Relaxed structures: Fd-3m HfMo2(111) on P6/mmm NbAu2(10-10)

1 cell of HfMo2(111) on 2 of NbAu2(10-10), with [1-10] along [1-213]; the film is strained by +2.6% and +0.8% in the plane and −1.7% along its normal. The learned potential PET-MAD placed the film on the substrate, for up to three pairs of terminations. DFT then relaxed up to 6 Å on each side of the interface, with the rest of the substrate held and the rest of the film rigid, and the same atoms of each slab alone.

The interface (12 Au, 6 Hf, 12 Mo and 6 Nb atoms), relaxed in r2SCAN+rVV10:
36
Lattice="2.7335 4.6504 0 -2.7335 4.6504 0 0 0 38.4" pbc="T T F"
Au -1.356 4.651 7.506
Au 1.377 4.651 7.506
Au -1.362 2.325 8.869
Au -1.362 6.975 8.869
Nb -2.729 4.655 10.152
Nb 0.005 4.655 10.152
Au 1.366 2.326 11.543
Au 1.366 6.976 11.543
Au -1.367 4.65 12.832
Au 1.367 4.65 12.832
Nb 0.061 2.327 14.23
Nb -0.061 6.973 14.229
Au -1.387 4.639 15.5
Au 1.386 4.664 15.5
Au -1.366 6.975 16.993
Au 1.364 6.976 16.999
Nb 0 4.641 17.916
Nb -0.001 0.02 18.377
Mo -1.337 6.975 19.911
Mo 1.333 6.975 19.915
Mo -0.002 4.69 20.247
Hf -0.002 9.251 21.612
Mo -0.002 2.985 22.157
Hf -0.002 6.154 22.699
Mo -0.002 1.459 24.282
Mo -1.372 3.796 24.283
Mo 1.368 3.796 24.283
Hf -0.002 6.114 25.899
Mo -0.001 9.211 26.432
Hf -0.001 3.01 26.939
Mo -1.368 5.327 28.542
Mo 1.373 5.327 28.541
Mo 0.001 7.654 28.532
Hf 0.001 3.002 30.093
Mo 0 6.079 30.581
Hf -0.005 9.187 31.001

The slab of P6/mmm NbAu2(10-10) alone (12 Au and 6 Nb atoms), relaxed in r2SCAN+rVV10:
18
Lattice="2.7335 4.6504 0 -2.7335 4.6504 0 0 0 24" pbc="T T F"
Au -1.356 4.651 6.793
Au 1.377 4.651 6.793
Au -1.362 2.325 8.156
Au -1.362 6.975 8.156
Nb -2.729 4.655 9.439
Nb 0.005 4.655 9.439
Au 1.366 2.326 10.83
Au 1.366 6.976 10.83
Au -1.367 4.65 12.12
Au 1.367 4.65 12.12
Nb -0.002 2.326 13.518
Nb -0.002 6.976 13.518
Au -1.369 4.651 14.787
Au 1.364 4.651 14.787
Au 1.364 2.326 16.366
Au 1.364 6.976 16.366
Nb -0.003 4.651 17.248
Nb 2.731 4.651 17.248

The strained slab of Fd-3m HfMo2(111) alone (6 Hf and 12 Mo atoms), relaxed in r2SCAN+rVV10:
18
Lattice="2.7335 4.6504 0 -2.7335 4.6504 0 0 0 24" pbc="T T F"
Mo -0.004 4.74 6.407
Mo -1.356 6.844 6.553
Mo 1.349 6.845 6.555
Hf -0.003 9.226 7.971
Mo -0.003 3.034 8.537
Hf -0.003 6.128 9.089
Mo -0.003 1.467 10.682
Mo -1.374 3.803 10.678
Mo 1.369 3.803 10.677
Hf -0.003 6.124 12.312
Mo -0.002 9.221 12.845
Hf -0.002 3.019 13.351
Mo 0 7.664 14.945
Mo -1.369 5.337 14.955
Mo 1.373 5.337 14.954
Hf 0 3.011 16.505
Mo 0 6.089 16.994
Hf -0.005 9.197 17.414

The interface (12 Au, 6 Hf, 12 Mo and 6 Nb atoms), relaxed in r2SCAN+rVV10:
36
Lattice="2.7335 4.6504 0 -2.7335 4.6504 0 0 0 38.4" pbc="T T F"
Au -1.356 4.651 7.295
Au 1.377 4.651 7.295
Au -1.362 2.325 8.658
Au -1.362 6.975 8.658
Nb -2.729 4.655 9.941
Nb 0.005 4.655 9.941
Au 1.366 2.326 11.332
Au 1.366 6.976 11.332
Au -1.367 4.65 12.621
Au 1.367 4.65 12.621
Nb 0.003 2.348 14.004
Nb -0.005 6.975 13.981
Au -1.37 4.654 15.318
Au 1.369 4.654 15.318
Au -1.333 6.968 16.67
Au 1.328 6.968 16.669
Nb -0.003 0.307 18.171
Nb -0.004 3.606 18.546
Hf -0.004 6.617 19.22
Mo -0.004 1.983 20.726
Mo -1.373 4.301 20.729
Mo 1.367 4.301 20.729
Hf -0.004 6.64 22.349
Mo -0.003 0.431 22.851
Hf -0.004 3.536 23.392
Mo -1.369 5.859 25.004
Mo 1.365 5.857 25.003
Mo -0.004 8.183 25.003
Hf 0 3.535 26.593
Mo 0 6.629 27.144
Hf -0.001 0.43 27.655
Mo -1.379 2.744 29.273
Mo 1.381 2.744 29.272
Mo 0 5.092 29.275
Hf 0.001 0.429 30.703
Mo -0.003 3.51 31.156

The strained slab of Fd-3m HfMo2(111) alone (6 Hf and 12 Mo atoms), relaxed in r2SCAN+rVV10:
18
Lattice="2.7335 4.6504 0 -2.7335 4.6504 0 0 0 25.6" pbc="T T F"
Hf -0.002 6.638 6.923
Mo -0.003 2.011 8.249
Mo -1.332 4.272 8.261
Mo 1.325 4.271 8.261
Hf -0.004 6.611 9.885
Mo -0.004 0.407 10.375
Hf -0.005 3.507 10.917
Mo -1.371 5.833 12.519
Mo 1.363 5.831 12.518
Mo -0.006 8.157 12.518
Hf -0.003 3.508 14.108
Mo -0.002 6.603 14.659
Hf -0.003 0.404 15.17
Mo -1.382 2.717 16.788
Mo 1.379 2.717 16.787
Mo -0.002 5.065 16.79
Hf -0.002 0.403 18.218
Mo -0.005 3.484 18.671

The interface (12 Au, 6 Hf, 12 Mo and 6 Nb atoms), relaxed in r2SCAN+rVV10:
36
Lattice="2.7335 4.6504 0 -2.7335 4.6504 0 0 0 38.4" pbc="T T F"
Au -1.356 4.651 7.572
Au 1.377 4.651 7.572
Au -1.362 2.325 8.934
Au -1.362 6.975 8.934
Nb -2.729 4.655 10.218
Nb 0.005 4.655 10.218
Au 1.366 2.326 11.609
Au 1.366 6.976 11.609
Au -1.367 4.65 12.898
Au 1.367 4.65 12.898
Nb 0.042 2.332 14.288
Nb -0.044 6.983 14.287
Au -1.369 4.527 15.585
Au 1.365 4.799 15.583
Au 1.364 2.35 16.907
Nb -0.006 0.035 18.058
Nb 0 4.685 18.058
Au -1.37 2.414 18.398
Hf -1.371 6.847 19.872
Mo 1.363 5.217 20.352
Hf -1.371 3.76 20.9
Mo -0.014 1.353 22.473
Mo 1.362 3.658 22.501
Mo 0.005 6.003 22.473
Hf -1.371 3.665 24.089
Mo -1.371 6.753 24.618
Hf 1.362 5.201 25.166
Mo -0.002 2.869 26.759
Mo -1.372 5.195 26.76
Mo -0.004 7.52 26.761
Hf 1.363 5.194 28.339
Mo -1.368 3.641 28.877
Hf -1.371 6.741 29.453
Mo 0.059 4.434 30.886
Mo 1.353 6.672 30.882
Mo -0.048 9.082 30.885

The strained slab of Fd-3m HfMo2(111) alone (6 Hf and 12 Mo atoms), relaxed in r2SCAN+rVV10:
18
Lattice="2.7335 4.6504 0 -2.7335 4.6504 0 0 0 24" pbc="T T F"
Hf -1.381 6.816 6.572
Mo 1.353 5.242 7.039
Hf -1.381 3.692 7.518
Mo -0.008 1.371 9.027
Mo 1.353 3.692 9.036
Mo -0.02 6.022 9.028
Hf -1.381 3.694 10.642
Mo -1.38 6.792 11.137
Hf 1.353 5.243 11.695
Mo -0.011 2.911 13.289
Mo -1.381 5.237 13.29
Mo -0.014 7.562 13.29
Hf 1.354 5.236 14.868
Mo -1.377 3.683 15.407
Hf -1.38 6.783 15.983
Mo 0.049 4.476 17.416
Mo 1.344 6.714 17.412
Mo -0.057 9.124 17.415
